Relaxed surfaces of RhPt2P6 (Pbca)

Miller indices refer to the conventional cell with roughly a = 17.1 Å, b = 5.7 Å, c = 5.7 Å. A slab's termination, or an adsorbate's site, needn't be the most stable one. Unless it was free, the lattice is the bulk crystal's, which may come from another functional.

A (100) slab (24 P, 8 Pt and 4 Rh atoms), relaxed in r2SCAN:
36
Lattice="5.7052 0 0 0 5.7109 0 0 0 29.8703" pbc="T T F"
P 0.626 3.531 7.301
P 3.478 5.035 7.301
Pt 2.776 2.879 7.948
Pt 5.629 5.687 7.948
P 2.16 0.61 8.421
P 5.013 2.245 8.421
P 2.214 3.517 10.155
P 5.067 5.049 10.155
Rh 0.025 2.857 10.657
Rh 2.878 5.71 10.657
P 0.675 0.67 11.271
P 3.527 2.185 11.271
P 0.649 3.471 12.859
P 3.502 5.095 12.859
Pt 2.88 2.862 13.503
Pt 0.027 5.704 13.503
P 2.258 0.63 14.131
P 5.11 2.226 14.131
P 2.258 3.485 15.739
P 5.11 5.081 15.739
Pt 2.88 0.007 16.367
Pt 0.027 2.849 16.367
P 0.649 0.616 17.011
P 3.502 2.24 17.011
P 0.675 3.525 18.6
P 3.527 5.041 18.6
Rh 0.025 0.001 19.214
Rh 2.878 2.854 19.214
P 2.214 0.662 19.715
P 5.067 2.194 19.715
P 2.16 3.466 21.449
P 5.013 5.1 21.449
Pt 2.776 0.024 21.922
Pt 5.629 2.832 21.922
P 0.626 0.676 22.569
P 3.478 2.18 22.569

A (100) slab with H added as an adsorbate (1 H, 48 P, 16 Pt and 8 Rh atoms), relaxed in r2SCAN with the first 36 atoms held:
73
Lattice="5.7052 5.7109 0 -5.7052 5.7109 0 0 0 29.8703" pbc="T T F"
P 0.626 3.531 6.051
P -2.227 5.035 6.051
P 3.478 5.035 6.051
P 0.626 9.242 6.051
Pt 2.776 2.879 6.698
Pt -0.076 5.687 6.698
Pt 5.629 5.687 6.698
Pt 2.776 8.59 6.698
P -0.692 2.245 7.171
P -3.545 6.321 7.171
P 2.16 6.321 7.171
P -0.692 7.956 7.171
P -3.491 3.517 8.905
P 2.214 3.517 8.905
P -0.639 5.049 8.905
P -0.639 10.76 8.905
Rh 0.025 2.857 9.407
Rh -2.828 5.71 9.407
Rh 2.878 5.71 9.407
Rh 0.025 8.568 9.407
P -2.178 2.185 10.021
P -5.03 6.381 10.021
P 0.675 6.381 10.021
P -2.178 7.896 10.021
P 0.649 3.471 11.609
P -2.203 5.095 11.609
P 3.502 5.095 11.609
P 0.649 9.182 11.609
Pt -2.826 2.862 12.253
Pt -5.678 5.704 12.253
Pt 0.027 5.704 12.253
Pt -2.826 8.573 12.253
P -0.595 2.226 12.881
P -3.447 6.34 12.881
P 2.258 6.34 12.881
P -0.595 7.937 12.881
P -3.446 3.485 14.49
P 2.257 3.487 14.489
P -0.593 5.084 14.492
P -0.595 10.793 14.489
Pt 0.028 2.85 15.119
Pt -2.826 5.718 15.116
Pt 2.88 5.719 15.112
Pt 0.029 8.561 15.114
P -2.201 2.239 15.762
P -5.056 6.327 15.761
P 0.649 6.331 15.769
P -2.202 7.951 15.759
P -2.176 5.043 17.345
P 3.53 5.039 17.344
P 0.681 9.231 17.349
P 0.679 3.519 17.355
Rh -2.823 2.85 17.968
Rh -5.677 5.709 17.965
Rh 0.025 5.71 17.978
Rh -2.822 8.564 17.964
P -0.632 2.19 18.476
P -3.487 6.366 18.474
P 2.207 6.359 18.461
P -0.638 7.898 18.457
P 2.188 3.456 20.211
P -0.677 5.065 20.165
P 5.04 5.096 20.192
P 2.196 9.178 20.205
Pt -0.049 2.818 20.691
Pt -2.898 5.725 20.687
Pt 2.818 5.734 20.688
Pt -0.049 8.565 20.68
P 0.659 0.666 21.336
P 0.647 6.38 21.276
P -2.19 7.888 21.326
P 3.504 7.885 21.354
H 0.42 6.164 22.66

A (100) slab with S added as an adsorbate (48 P, 16 Pt, 8 Rh and 1 S atoms), relaxed in r2SCAN with the first 36 atoms held:
73
Lattice="5.7052 5.7109 0 -5.7052 5.7109 0 0 0 29.8703" pbc="T T F"
P 0.626 3.531 6.051
P -2.227 5.035 6.051
P 3.478 5.035 6.051
P 0.626 9.242 6.051
Pt 2.776 2.879 6.698
Pt -0.076 5.687 6.698
Pt 5.629 5.687 6.698
Pt 2.776 8.59 6.698
P -0.692 2.245 7.171
P -3.545 6.321 7.171
P 2.16 6.321 7.171
P -0.692 7.956 7.171
P -3.491 3.517 8.905
P 2.214 3.517 8.905
P -0.639 5.049 8.905
P -0.639 10.76 8.905
Rh 0.025 2.857 9.407
Rh -2.828 5.71 9.407
Rh 2.878 5.71 9.407
Rh 0.025 8.568 9.407
P -2.178 2.185 10.021
P -5.03 6.381 10.021
P 0.675 6.381 10.021
P -2.178 7.896 10.021
P 0.649 3.471 11.609
P -2.203 5.095 11.609
P 3.502 5.095 11.609
P 0.649 9.182 11.609
Pt -2.826 2.862 12.253
Pt -5.678 5.704 12.253
Pt 0.027 5.704 12.253
Pt -2.826 8.573 12.253
P -0.595 2.226 12.881
P -3.447 6.34 12.881
P 2.258 6.34 12.881
P -0.595 7.937 12.881
P -3.453 3.486 14.482
P 2.258 3.486 14.488
P -0.594 5.082 14.483
P -0.597 10.793 14.502
Pt 0.024 2.849 15.114
Pt -2.823 5.711 15.107
Pt 2.885 5.72 15.121
Pt 0.029 8.566 15.114
P -2.197 7.946 15.75
P -2.211 2.237 15.752
P -5.057 6.328 15.784
P 0.648 6.332 15.762
P 0.695 3.531 17.323
P -2.157 5.018 17.312
P 3.538 5.06 17.37
P 0.677 9.229 17.371
Rh -2.81 8.567 17.947
Rh -2.836 2.849 17.959
Rh 0.025 5.703 17.958
Rh -5.652 5.749 18.062
P -0.661 2.234 18.404
P -3.423 6.394 18.4
P 2.201 6.367 18.49
P -0.649 7.891 18.468
P 2.19 3.468 20.124
P -0.614 5.085 20.219
P 2.204 9.114 20.242
P -0.798 10.619 20.194
Pt -0.044 2.829 20.612
Pt -2.854 5.681 20.599
P -5.047 6.344 20.604
Pt 2.776 5.709 20.702
Pt -0.051 8.455 20.692
P -2.232 7.836 21.322
P 3.547 7.85 21.336
P 0.664 6.35 21.435
S -2.53 7.889 23.263

A (100) slab (48 P, 16 Pt and 8 Rh atoms), relaxed in r2SCAN with the first 36 atoms held:
72
Lattice="5.7052 5.7109 0 -5.7052 5.7109 0 0 0 29.8703" pbc="T T F"
P 0.626 3.531 6.051
P -2.227 5.035 6.051
P 3.478 5.035 6.051
P 0.626 9.242 6.051
Pt 2.776 2.879 6.698
Pt -0.076 5.687 6.698
Pt 5.629 5.687 6.698
Pt 2.776 8.59 6.698
P -0.692 2.245 7.171
P -3.545 6.321 7.171
P 2.16 6.321 7.171
P -0.692 7.956 7.171
P -3.491 3.517 8.905
P 2.214 3.517 8.905
P -0.639 5.049 8.905
P -0.639 10.76 8.905
Rh 0.025 2.857 9.407
Rh -2.828 5.71 9.407
Rh 2.878 5.71 9.407
Rh 0.025 8.568 9.407
P -2.178 2.185 10.021
P -5.03 6.381 10.021
P 0.675 6.381 10.021
P -2.178 7.896 10.021
P 0.649 3.471 11.609
P -2.203 5.095 11.609
P 3.502 5.095 11.609
P 0.649 9.182 11.609
Pt -2.826 2.862 12.253
Pt -5.678 5.704 12.253
Pt 0.027 5.704 12.253
Pt -2.826 8.573 12.253
P -0.595 2.226 12.881
P -3.447 6.34 12.881
P 2.258 6.34 12.881
P -0.595 7.937 12.881
P -3.452 3.484 14.483
P 2.258 3.486 14.485
P -0.595 5.081 14.484
P -0.597 10.79 14.501
Pt 0.025 2.848 15.113
Pt -2.824 5.712 15.11
Pt 2.884 5.718 15.119
Pt 0.027 8.562 15.12
P -2.209 2.233 15.747
P -2.199 7.947 15.745
P -5.058 6.326 15.784
P 0.649 6.326 15.766
P 0.699 3.527 17.326
P -2.156 5.008 17.314
P 3.536 5.053 17.364
P 0.682 9.222 17.372
Rh -2.81 8.566 17.941
Rh -2.832 2.843 17.95
Rh 0.027 5.694 17.964
Rh -5.65 5.742 18.058
P -0.66 2.229 18.403
P -3.426 6.382 18.398
P 2.203 6.355 18.494
P -0.633 7.885 18.478
P 2.224 3.426 20.181
P -0.608 5.084 20.243
P 2.218 9.111 20.211
P -0.793 10.607 20.189
Pt -0.039 2.819 20.608
Pt -2.847 5.684 20.611
P -5.041 6.337 20.574
Pt 2.791 5.702 20.697
Pt -0.04 8.455 20.693
P 3.552 7.851 21.345
P 0.684 6.353 21.439
P -2.208 7.823 21.39

A (100) slab with H added as an adsorbate (1 H, 48 P, 16 Pt and 8 Rh atoms), relaxed in r2SCAN with the first 36 atoms held:
73
Lattice="5.7052 5.7109 0 -5.7052 5.7109 0 0 0 29.8703" pbc="T T F"
P 0.626 3.531 6.051
P -2.227 5.035 6.051
P 3.478 5.035 6.051
P 0.626 9.242 6.051
Pt 2.776 2.879 6.698
Pt -0.076 5.687 6.698
Pt 5.629 5.687 6.698
Pt 2.776 8.59 6.698
P -0.692 2.245 7.171
P -3.545 6.321 7.171
P 2.16 6.321 7.171
P -0.692 7.956 7.171
P -3.491 3.517 8.905
P 2.214 3.517 8.905
P -0.639 5.049 8.905
P -0.639 10.76 8.905
Rh 0.025 2.857 9.407
Rh -2.828 5.71 9.407
Rh 2.878 5.71 9.407
Rh 0.025 8.568 9.407
P -2.178 2.185 10.021
P -5.03 6.381 10.021
P 0.675 6.381 10.021
P -2.178 7.896 10.021
P 0.649 3.471 11.609
P -2.203 5.095 11.609
P 3.502 5.095 11.609
P 0.649 9.182 11.609
Pt -2.826 2.862 12.253
Pt -5.678 5.704 12.253
Pt 0.027 5.704 12.253
Pt -2.826 8.573 12.253
P -0.595 2.226 12.881
P -3.447 6.34 12.881
P 2.258 6.34 12.881
P -0.595 7.937 12.881
P -3.452 3.482 14.486
P 2.256 3.486 14.483
P -0.597 5.08 14.483
P -0.598 10.789 14.503
Pt 0.024 2.848 15.108
Pt -2.826 5.711 15.113
Pt 2.884 5.717 15.118
Pt 0.025 8.563 15.12
P -2.201 7.949 15.744
P -2.212 2.231 15.757
P -5.058 6.327 15.784
P 0.646 6.326 15.765
P 0.7 3.535 17.319
P -2.156 5.014 17.32
P 3.538 5.06 17.365
P 0.68 9.222 17.369
Rh -2.811 8.575 17.94
Rh -2.831 2.841 17.973
Rh 0.026 5.697 17.967
Rh -5.648 5.755 18.063
P -0.665 2.24 18.387
P -3.423 6.393 18.403
P 2.194 6.361 18.486
P -0.636 7.894 18.486
P 2.238 3.441 20.169
P 2.209 9.165 20.176
P -0.769 10.615 20.199
P -0.589 5.098 20.258
Pt -0.004 2.832 20.626
Pt -2.829 5.704 20.626
P -5.016 6.35 20.595
Pt 2.808 5.69 20.704
Pt -0.026 8.47 20.7
P -2.155 2.156 21.273
P -2.188 7.839 21.402
P 0.713 6.365 21.453
H -2.356 2.394 22.657

A (001) slab (48 P, 16 Pt and 8 Rh atoms), relaxed in r2SCAN:
72
Lattice="5.7109 0 0 0 17.1522 0 0 0 24.1773" pbc="T T F"
P 2.151 3.532 7.164
P 5.006 5.044 7.164
P 4.989 10.729 7.277
P 2.134 14.999 7.277
Pt 0.015 2.935 7.904
Pt 2.871 5.641 7.904
P 2.154 9.241 7.889
P 5.009 16.487 7.889
Rh 0.026 8.599 7.969
Pt 2.885 11.423 8.026
Pt 0.03 14.305 8.026
Rh 2.881 17.13 7.969
P 0.763 0.751 8.369
P 3.472 2.249 8.352
P 0.617 6.327 8.352
P 3.619 7.825 8.369
P 0.602 12.048 8.424
P 3.457 13.68 8.424
P 0.654 3.495 10.037
P 3.509 5.081 10.037
P 0.604 9.204 10.096
P 3.46 16.525 10.096
P 3.533 10.803 10.163
P 0.678 14.925 10.163
Pt 2.876 2.852 10.64
Pt 0.02 5.724 10.64
Rh 2.831 8.611 10.593
Rh 5.687 17.117 10.593
Pt 0.026 11.448 10.717
Pt 2.881 14.281 10.717
P 5.095 2.184 11.211
P 2.239 6.393 11.211
P 2.192 0.63 11.34
P 5.047 7.946 11.34
P 2.245 12.079 11.321
P 5.1 13.65 11.321
P 2.192 9.206 12.837
P 5.047 16.522 12.837
P 2.245 3.503 12.856
P 5.1 5.074 12.856
P 5.095 10.76 12.966
P 2.239 14.969 12.966
Pt 0.026 2.871 13.46
Pt 2.881 5.705 13.46
Pt 2.876 11.428 13.538
Pt 0.02 14.3 13.538
Rh 2.831 0.035 13.584
Rh 5.687 8.541 13.584
P 3.533 2.227 14.014
P 0.678 6.349 14.014
P 0.604 0.628 14.081
P 3.46 7.948 14.081
P 0.654 12.072 14.141
P 3.509 13.657 14.141
P 0.602 3.472 15.753
P 3.457 5.104 15.753
P 0.763 9.327 15.809
P 3.472 10.825 15.825
P 0.617 14.903 15.825
P 3.619 16.401 15.809
Rh 0.026 0.023 16.208
Pt 2.885 2.847 16.151
Pt 0.03 5.729 16.151
Rh 2.881 8.553 16.208
P 2.154 0.665 16.288
P 5.009 7.911 16.288
Pt 0.015 11.511 16.274
Pt 2.871 14.217 16.274
P 4.989 2.153 16.9
P 2.134 6.423 16.9
P 2.151 12.108 17.013
P 5.006 13.62 17.013

A (001) slab with H added as an adsorbate (1 H, 96 P, 32 Pt and 16 Rh atoms), relaxed in r2SCAN with the first 72 atoms held:
145
Lattice="11.4217 0 0 0 17.1522 0 0 0 24.1773" pbc="T T F"
P 2.151 3.532 5.914
P 7.862 3.532 5.914
P 5.006 5.044 5.914
P 10.717 5.044 5.914
P 4.989 10.729 6.027
P 10.7 10.729 6.027
P 2.134 14.999 6.027
P 7.845 14.999 6.027
P 2.154 9.241 6.639
P 7.865 9.241 6.639
P 5.009 16.487 6.639
P 10.72 16.487 6.639
Pt 0.015 2.935 6.654
Pt 5.726 2.935 6.654
Pt 2.871 5.641 6.654
Pt 8.582 5.641 6.654
Rh 0.026 8.599 6.719
Rh 5.736 8.599 6.719
Rh 2.881 17.13 6.719
Rh 8.592 17.13 6.719
Pt 2.885 11.423 6.776
Pt 8.596 11.423 6.776
Pt 0.03 14.305 6.776
Pt 5.741 14.305 6.776
P 0.763 0.751 7.119
P 6.474 0.751 7.119
P 3.472 2.249 7.102
P 9.183 2.249 7.102
P 0.617 6.327 7.102
P 6.328 6.327 7.102
P 3.619 7.825 7.119
P 9.33 7.825 7.119
P 0.602 12.048 7.174
P 6.313 12.048 7.174
P 3.457 13.68 7.174
P 9.168 13.68 7.174
P 0.654 3.495 8.787
P 6.365 3.495 8.787
P 3.509 5.081 8.787
P 9.22 5.081 8.787
P 0.604 9.204 8.846
P 6.315 9.204 8.846
P 3.46 16.525 8.846
P 9.171 16.525 8.846
P 3.533 10.803 8.913
P 9.244 10.803 8.913
P 0.678 14.925 8.913
P 6.389 14.925 8.913
Rh 2.831 8.611 9.343
Rh 8.542 8.611 9.343
Rh 5.687 17.117 9.343
Rh 11.398 17.117 9.343
Pt 2.876 2.852 9.39
Pt 8.587 2.852 9.39
Pt 0.02 5.724 9.39
Pt 5.731 5.724 9.39
Pt 0.026 11.448 9.467
Pt 5.737 11.448 9.467
Pt 2.881 14.281 9.467
Pt 8.592 14.281 9.467
P 5.095 2.184 9.961
P 10.806 2.184 9.961
P 2.239 6.393 9.961
P 7.95 6.393 9.961
P 2.192 0.63 10.09
P 7.903 0.63 10.09
P 5.047 7.946 10.09
P 10.758 7.946 10.09
P 2.245 12.079 10.071
P 7.956 12.079 10.071
P 5.1 13.65 10.071
P 10.811 13.65 10.071
P 2.245 3.503 11.607
P 7.955 3.503 11.607
P 5.1 5.076 11.608
P 10.811 5.074 11.607
P 2.193 9.203 11.589
P 7.905 9.205 11.583
P 5.046 16.526 11.591
P 10.757 16.526 11.588
P 5.091 10.759 11.714
P 10.807 10.758 11.714
P 2.234 14.979 11.703
P 7.95 14.967 11.717
Pt 0.026 2.872 12.211
Pt 5.736 2.875 12.21
Pt 2.881 5.705 12.211
Pt 8.592 5.705 12.211
Rh 2.83 0.036 12.328
Rh 8.541 0.034 12.332
Rh 5.688 8.545 12.327
Rh 11.397 8.542 12.333
Pt 2.873 11.428 12.288
Pt 8.592 11.427 12.285
Pt 0.022 14.301 12.285
Pt 5.723 14.293 12.306
P 0.607 0.631 12.832
P 6.318 0.636 12.829
P 3.532 2.229 12.768
P 9.244 2.227 12.765
P 0.678 6.349 12.764
P 6.388 6.352 12.766
P 3.462 7.947 12.835
P 9.173 7.947 12.828
P 0.65 12.069 12.892
P 6.37 12.064 12.878
P 3.493 13.664 12.867
P 9.223 13.656 12.89
P 0.602 3.473 14.506
P 6.316 3.48 14.503
P 3.458 5.108 14.505
P 9.167 5.105 14.505
P 6.471 9.314 14.543
P 0.762 9.325 14.563
P 3.474 10.818 14.583
P 9.194 10.822 14.573
P 0.62 14.901 14.566
P 6.374 14.954 14.561
P 3.612 16.42 14.573
P 9.334 16.409 14.562
Pt 8.598 2.849 14.904
Pt 2.884 2.853 14.907
Pt 0.026 5.729 14.902
Pt 5.741 5.737 14.906
Rh 0.032 0.022 14.961
Rh 5.738 0.038 14.962
P 10.717 7.908 15.039
Rh 2.876 8.553 14.966
Rh 8.592 8.558 14.954
Pt 0.021 11.507 15.035
Pt 5.738 11.475 15.034
Pt 2.852 14.226 15.04
Pt 8.597 14.22 15.032
P 2.151 0.679 15.072
P 7.867 0.674 15.058
P 4.999 7.91 15.07
P 5.026 13.621 15.642
P 10.701 2.15 15.652
P 4.992 2.161 15.651
P 2.13 6.424 15.651
P 7.846 6.428 15.652
P 2.158 12.112 15.782
P 7.869 12.099 15.764
P 10.729 13.618 15.776
H 5.273 13.88 17.013

A (001) slab with S added as an adsorbate (96 P, 32 Pt, 16 Rh and 1 S atoms), relaxed in r2SCAN with the first 72 atoms held:
145
Lattice="11.4217 0 0 0 17.1522 0 0 0 24.1773" pbc="T T F"
P 2.151 3.532 5.914
P 7.862 3.532 5.914
P 5.006 5.044 5.914
P 10.717 5.044 5.914
P 4.989 10.729 6.027
P 10.7 10.729 6.027
P 2.134 14.999 6.027
P 7.845 14.999 6.027
P 2.154 9.241 6.639
P 7.865 9.241 6.639
P 5.009 16.487 6.639
P 10.72 16.487 6.639
Pt 0.015 2.935 6.654
Pt 5.726 2.935 6.654
Pt 2.871 5.641 6.654
Pt 8.582 5.641 6.654
Rh 0.026 8.599 6.719
Rh 5.736 8.599 6.719
Rh 2.881 17.13 6.719
Rh 8.592 17.13 6.719
Pt 2.885 11.423 6.776
Pt 8.596 11.423 6.776
Pt 0.03 14.305 6.776
Pt 5.741 14.305 6.776
P 0.763 0.751 7.119
P 6.474 0.751 7.119
P 3.472 2.249 7.102
P 9.183 2.249 7.102
P 0.617 6.327 7.102
P 6.328 6.327 7.102
P 3.619 7.825 7.119
P 9.33 7.825 7.119
P 0.602 12.048 7.174
P 6.313 12.048 7.174
P 3.457 13.68 7.174
P 9.168 13.68 7.174
P 0.654 3.495 8.787
P 6.365 3.495 8.787
P 3.509 5.081 8.787
P 9.22 5.081 8.787
P 0.604 9.204 8.846
P 6.315 9.204 8.846
P 3.46 16.525 8.846
P 9.171 16.525 8.846
P 3.533 10.803 8.913
P 9.244 10.803 8.913
P 0.678 14.925 8.913
P 6.389 14.925 8.913
Rh 2.831 8.611 9.343
Rh 8.542 8.611 9.343
Rh 5.687 17.117 9.343
Rh 11.398 17.117 9.343
Pt 2.876 2.852 9.39
Pt 8.587 2.852 9.39
Pt 0.02 5.724 9.39
Pt 5.731 5.724 9.39
Pt 0.026 11.448 9.467
Pt 5.737 11.448 9.467
Pt 2.881 14.281 9.467
Pt 8.592 14.281 9.467
P 5.095 2.184 9.961
P 10.806 2.184 9.961
P 2.239 6.393 9.961
P 7.95 6.393 9.961
P 2.192 0.63 10.09
P 7.903 0.63 10.09
P 5.047 7.946 10.09
P 10.758 7.946 10.09
P 2.245 12.079 10.071
P 7.956 12.079 10.071
P 5.1 13.65 10.071
P 10.811 13.65 10.071
P 2.244 3.501 11.606
P 7.954 3.503 11.605
P 5.1 5.073 11.606
P 10.809 5.074 11.606
P 2.188 9.209 11.594
P 7.906 9.207 11.592
P 5.048 16.521 11.586
P 10.755 16.524 11.59
P 5.097 10.764 11.72
P 10.806 10.758 11.703
P 2.238 14.969 11.714
P 7.953 14.966 11.719
Pt 0.025 2.873 12.21
Pt 5.735 2.872 12.21
Pt 2.88 5.702 12.209
Pt 8.59 5.704 12.211
Rh 2.83 0.034 12.332
Rh 8.54 0.038 12.336
Rh 5.687 8.542 12.338
Rh 11.398 8.54 12.334
Pt 2.869 11.443 12.296
Pt 8.598 11.427 12.29
Pt 0.025 14.302 12.275
Pt 5.734 14.299 12.293
P 0.601 0.633 12.829
P 6.313 0.628 12.831
P 3.533 2.226 12.764
P 9.244 2.229 12.763
P 0.677 6.349 12.761
P 6.388 6.349 12.764
P 3.458 7.942 12.832
P 9.169 7.947 12.836
P 0.634 12.081 12.885
P 6.376 12.072 12.891
P 3.51 13.661 12.887
P 9.227 13.653 12.889
P 0.598 3.47 14.505
P 6.308 3.472 14.502
P 3.454 5.1 14.502
P 9.163 5.1 14.503
P 0.758 9.32 14.541
P 3.516 10.772 14.539
P 3.615 16.407 14.544
P 6.476 9.323 14.557
P 9.195 10.82 14.598
P 0.611 14.916 14.557
P 6.33 14.906 14.587
P 9.326 16.4 14.555
Pt 2.882 2.842 14.901
Pt 8.59 2.846 14.899
Pt 0.024 5.726 14.896
Pt 5.738 5.727 14.9
Rh 0.018 0.027 14.957
Rh 5.731 0.02 14.957
P 2.143 0.664 15.038
P 7.858 0.665 15.026
P 5.007 7.907 15.043
P 10.717 7.909 15.032
Rh 2.877 8.544 14.963
Rh 8.589 8.551 14.965
Pt 0.033 11.506 15.034
Pt 5.736 11.507 15.029
Pt 8.588 14.218 15.018
Pt 2.877 14.245 15.05
P 4.986 2.151 15.648
P 2.127 6.418 15.647
P 7.841 6.421 15.649
P 2.172 12.093 15.643
P 10.691 2.155 15.652
P 7.867 12.111 15.761
P 5.007 13.625 15.777
P 10.723 13.646 15.765
S 1.553 11.364 17.399

A (001) slab with S added as an adsorbate (96 P, 32 Pt, 16 Rh and 1 S atoms), relaxed in r2SCAN with the first 72 atoms held:
145
Lattice="11.4217 0 0 0 17.1522 0 0 0 24.1773" pbc="T T F"
P 2.151 3.532 5.914
P 7.862 3.532 5.914
P 5.006 5.044 5.914
P 10.717 5.044 5.914
P 4.989 10.729 6.027
P 10.7 10.729 6.027
P 2.134 14.999 6.027
P 7.845 14.999 6.027
P 2.154 9.241 6.639
P 7.865 9.241 6.639
P 5.009 16.487 6.639
P 10.72 16.487 6.639
Pt 0.015 2.935 6.654
Pt 5.726 2.935 6.654
Pt 2.871 5.641 6.654
Pt 8.582 5.641 6.654
Rh 0.026 8.599 6.719
Rh 5.736 8.599 6.719
Rh 2.881 17.13 6.719
Rh 8.592 17.13 6.719
Pt 2.885 11.423 6.776
Pt 8.596 11.423 6.776
Pt 0.03 14.305 6.776
Pt 5.741 14.305 6.776
P 0.763 0.751 7.119
P 6.474 0.751 7.119
P 3.472 2.249 7.102
P 9.183 2.249 7.102
P 0.617 6.327 7.102
P 6.328 6.327 7.102
P 3.619 7.825 7.119
P 9.33 7.825 7.119
P 0.602 12.048 7.174
P 6.313 12.048 7.174
P 3.457 13.68 7.174
P 9.168 13.68 7.174
P 0.654 3.495 8.787
P 6.365 3.495 8.787
P 3.509 5.081 8.787
P 9.22 5.081 8.787
P 0.604 9.204 8.846
P 6.315 9.204 8.846
P 3.46 16.525 8.846
P 9.171 16.525 8.846
P 3.533 10.803 8.913
P 9.244 10.803 8.913
P 0.678 14.925 8.913
P 6.389 14.925 8.913
Rh 2.831 8.611 9.343
Rh 8.542 8.611 9.343
Rh 5.687 17.117 9.343
Rh 11.398 17.117 9.343
Pt 2.876 2.852 9.39
Pt 8.587 2.852 9.39
Pt 0.02 5.724 9.39
Pt 5.731 5.724 9.39
Pt 0.026 11.448 9.467
Pt 5.737 11.448 9.467
Pt 2.881 14.281 9.467
Pt 8.592 14.281 9.467
P 5.095 2.184 9.961
P 10.806 2.184 9.961
P 2.239 6.393 9.961
P 7.95 6.393 9.961
P 2.192 0.63 10.09
P 7.903 0.63 10.09
P 5.047 7.946 10.09
P 10.758 7.946 10.09
P 2.245 12.079 10.071
P 7.956 12.079 10.071
P 5.1 13.65 10.071
P 10.811 13.65 10.071
P 2.248 3.498 11.613
P 7.956 3.507 11.589
P 5.103 5.074 11.611
P 10.809 5.069 11.612
P 2.193 9.208 11.586
P 7.903 9.207 11.587
P 5.051 16.525 11.588
P 10.755 16.521 11.585
P 5.095 10.761 11.716
P 10.806 10.761 11.717
P 2.242 14.97 11.714
P 7.951 14.965 11.714
Pt 0.019 2.856 12.224
Pt 5.747 2.875 12.217
Pt 2.883 5.704 12.211
Pt 8.592 5.706 12.206
Rh 2.833 0.035 12.337
Rh 8.547 0.027 12.312
Rh 5.687 8.543 12.336
Rh 11.398 8.544 12.334
Pt 2.877 11.43 12.286
Pt 8.588 11.429 12.288
Pt 0.021 14.302 12.282
Pt 5.732 14.3 12.286
P 0.61 0.624 12.833
P 6.326 0.633 12.825
P 3.546 2.227 12.767
P 9.22 2.235 12.768
P 0.678 6.355 12.759
P 6.391 6.351 12.764
P 3.459 7.949 12.83
P 9.169 7.949 12.831
P 0.655 12.074 12.887
P 6.366 12.073 12.889
P 3.511 13.658 12.887
P 9.221 13.654 12.885
P 0.644 3.525 14.492
P 6.333 3.48 14.536
P 3.464 5.109 14.505
P 9.163 5.108 14.501
P 9.332 16.396 14.544
P 0.765 9.335 14.558
P 6.476 9.338 14.553
P 3.474 10.831 14.573
P 9.185 10.831 14.577
P 0.623 14.9 14.56
P 6.33 14.905 14.571
P 3.629 16.403 14.551
Pt 2.895 2.849 14.907
Pt 8.609 2.843 14.917
Pt 0.028 5.748 14.901
Pt 5.744 5.734 14.904
Rh 5.745 0.025 14.955
P 7.873 0.665 15.02
P 5.011 7.918 15.017
P 10.716 7.923 15.029
Rh 2.882 8.559 14.955
Rh 8.589 8.561 14.957
Pt 0.018 11.52 15.022
Pt 5.727 11.518 15.023
Pt 2.876 14.223 15.021
Pt 8.583 14.218 15.019
Rh 0.034 17.15 14.987
P 2.169 0.66 15.063
P 4.994 2.149 15.649
P 10.727 2.152 15.565
P 2.136 6.435 15.647
P 7.844 6.437 15.642
P 2.153 12.115 15.759
P 7.862 12.114 15.763
P 5.008 13.627 15.766
P 10.72 13.629 15.762
S 9.873 2.875 17.247
